Relaxed crystal structures

Mo2RhB2 (Pnnm), relaxed in r2SCAN:
{"group": "Pnnm", "cell": {"a": 7.328, "b": 9.429, "c": 3.206}, "sites": [["Mo", "4g", 0.0726, 0.1388, 0], ["Mo", "4g", 0.3113, 0.869, 0], ["Rh", "4g", 0.1217, 0.6109, 0], ["B", "4g", 0.3755, 0.2642, 0], ["B", "4g", 0.3829, 0.4602, 0]]}
